Relaxed surfaces of Co2Ge (P63/mmc)

Miller indices refer to the conventional cell with roughly a = 4.0 Å, c = 5.0 Å. A slab's termination, or an adsorbate's site, needn't be the most stable one. Unless it was free, the lattice is the bulk crystal's, which may come from another functional.

A (0001) slab (24 Co and 12 Ge atoms), relaxed in r2SCAN with the first 14 atoms held:
36
Lattice="4.0841 0 0 0 6.8988 0 0 0 28.7227" pbc="T T F"
Co 0 0 11.911
Co 2.042 3.449 11.911
Co 2.042 1.061 13.136
Ge 0 2.215 13.136
Co 0 4.51 13.136
Ge 2.042 5.664 13.136
Co 0 0 14.361
Co 2.042 3.449 14.361
Ge 2.042 1.234 15.587
Co 0 2.389 15.587
Ge 0 4.684 15.587
Co 2.042 5.838 15.587
Co 0 0 16.812
Co 2.042 3.449 16.812
Co 2.042 3.362 7.272
Ge 0 2.244 7.814
Ge 2.042 5.67 7.825
Co 2.042 1.04 8.54
Co 0 4.611 8.483
Co 0 6.894 9.239
Co 2.042 3.435 9.522
Co 0 2.281 10.294
Co 2.042 5.802 10.277
Ge 0 4.618 10.822
Ge 2.042 1.181 10.864
Ge 0 2.268 17.859
Ge 2.042 5.73 17.901
Co 2.042 1.169 18.429
Co 0 4.546 18.446
Co 0 0.015 19.201
Co 2.042 3.454 19.484
Co 0 2.41 20.183
Co 2.042 5.737 20.24
Ge 2.042 1.205 20.909
Ge 0 4.678 20.898
Co 0 0.088 21.451

A (0001) slab (24 Co and 12 Ge atoms), relaxed in r2SCAN with the first 12 atoms held:
36
Lattice="4.0841 0 0 0 6.8988 0 0 0 27.4975" pbc="T T F"
Ge 2.042 1.234 11.911
Co 0 2.389 11.911
Ge 0 4.684 11.911
Co 2.042 5.838 11.911
Co 0 0 13.136
Co 2.042 3.449 13.136
Co 2.042 1.061 14.361
Ge 0 2.215 14.361
Co 0 4.51 14.361
Ge 2.042 5.664 14.361
Co 0 0 15.587
Co 2.042 3.449 15.587
Ge 2.042 1.358 6.683
Ge 0 4.807 6.683
Co 0 2.468 7.28
Co 2.042 5.917 7.28
Co 0 0.199 8.077
Co 2.042 3.649 8.077
Co 2.042 1.248 9.094
Co 0 4.698 9.094
Ge 0 2.387 9.619
Ge 2.042 5.836 9.619
Co 0 0.074 10.59
Co 2.042 3.524 10.59
Ge 2.042 1.086 16.698
Ge 0 4.535 16.698
Co 0 2.223 17.392
Co 2.042 5.672 17.392
Co 2.042 3.266 18.021
Co 0 6.715 18.021
Co 2.042 1.034 19.109
Co 0 4.483 19.109
Ge 0 2.149 19.867
Ge 2.042 5.598 19.867
Co 2.042 3.267 20.299
Co 0 6.717 20.299

A (10-12) slab (24 Co and 12 Ge atoms), relaxed in r2SCAN with the first 12 atoms held:
36
Lattice="4.0841 0 0 0 8.4624 0 0 0 24.7775" pbc="T T F"
Co 0 6.914 11.005
Ge 2.042 2.542 11.106
Co 2.042 0.026 11.39
Co 0 4.257 11.39
Ge 2.042 5.973 11.674
Co 0 1.601 11.774
Co 2.042 4.102 13.003
Ge 0 8.192 13.104
Co 2.042 1.445 13.388
Co 0 5.677 13.388
Ge 0 3.161 13.672
Co 2.042 7.251 13.772
Ge 2.042 8.263 7.063
Ge 2.042 2.921 7.204
Co 0 6.946 7.238
Co 0 1.302 7.357
Co 0 4.11 7.355
Co 2.042 5.664 7.486
Co 2.042 1.314 8.967
Ge 0 5.522 9.195
Co 2.042 7.108 9.333
Co 0 2.727 9.396
Co 2.042 4.189 9.353
Ge 0 0.275 9.684
Ge 2.042 5.428 15.094
Co 0 1.516 15.425
Co 2.042 2.977 15.381
Co 0 7.058 15.445
Ge 2.042 0.182 15.582
Co 0 4.39 15.811
Co 0 0.039 17.291
Co 2.042 1.594 17.421
Co 2.042 4.402 17.421
Co 2.042 7.221 17.539
Ge 0 2.784 17.573
Ge 0 5.903 17.715

A (10-13) slab (56 Co and 28 Ge atoms), relaxed in r2SCAN with the first 30 atoms held:
84
Lattice="8.0171 0 0 1.7753 11.6267 0 0 0 24.3899" pbc="T T F"
Ge 3.878 8.021 10.608
Ge 7.886 8.021 10.608
Co 3.856 5.341 10.714
Co 7.864 5.341 10.714
Ge 3.834 2.661 10.819
Ge 7.843 2.661 10.819
Co 1.8 3.721 11.312
Co 5.809 3.721 11.312
Co 1.928 1.121 11.454
Co 5.936 1.121 11.454
Co 3.831 10.148 11.597
Co 7.839 10.148 11.597
Ge 1.797 11.208 12.09
Ge 5.806 11.208 12.09
Co 1.775 8.528 12.195
Co 5.784 8.528 12.195
Ge 1.753 5.848 12.3
Ge 5.762 5.848 12.3
Co 3.728 6.908 12.793
Co 7.737 6.908 12.793
Co 3.856 4.308 12.936
Co 7.864 4.308 12.936
Co 3.983 1.708 13.078
Co 7.992 1.708 13.078
Ge 1.95 2.768 13.571
Ge 5.958 2.768 13.571
Co 1.928 0.088 13.676
Co 5.936 0.088 13.676
Ge 3.681 9.035 13.782
Ge 7.69 9.035 13.782
Ge 3.982 1.768 7.154
Ge 7.973 1.771 7.18
Co 2.009 3.041 7.205
Co 1.922 0.364 7.367
Co 5.921 0.425 7.402
Co 1.743 10.618 7.842
Co 5.786 10.623 7.829
Ge 1.842 7.961 7.888
Ge 5.842 7.965 7.877
Co 3.837 9.187 8.122
Co 7.837 9.156 8.164
Co 3.901 6.515 8.51
Co 7.896 6.526 8.523
Co 7.93 3.666 8.71
Co 3.984 3.751 8.76
Ge 1.893 4.936 8.771
Co 5.925 2.373 9.009
Ge 5.967 4.951 8.953
Co 1.974 2.17 9.28
Co 3.942 0.777 9.402
Co 7.91 0.788 9.382
Ge 3.722 11.109 9.515
Ge 7.742 11.1 9.529
Co 1.823 9.56 9.972
Co 5.815 9.594 9.971
Co 1.903 6.895 10.107
Co 5.898 6.96 10.12
Co 1.661 10.095 14.269
Co 5.657 10.16 14.283
Co 1.744 7.463 14.419
Co 5.736 7.496 14.417
Ge 3.839 5.947 14.875
Ge 7.836 5.956 14.862
Co 5.892 4.641 15.009
Co 1.844 4.653 14.987
Co 3.811 3.258 15.11
Ge 7.834 0.478 15.437
Co 7.877 3.056 15.38
Ge 3.892 0.493 15.618
Co 1.802 1.678 15.63
Co 5.872 1.762 15.679
Co 3.659 10.542 15.88
Co 7.681 10.529 15.867
Co 7.739 7.901 16.226
Co 3.723 7.87 16.267
Co 5.817 6.438 16.548
Ge 1.717 9.092 16.513
Ge 5.718 9.095 16.502
Co 1.775 6.432 16.561
Co 7.883 5.004 16.988
Co 3.866 5.065 17.023
Co 3.777 2.387 17.185
Ge 1.804 3.661 17.235
Ge 5.831 3.657 17.21
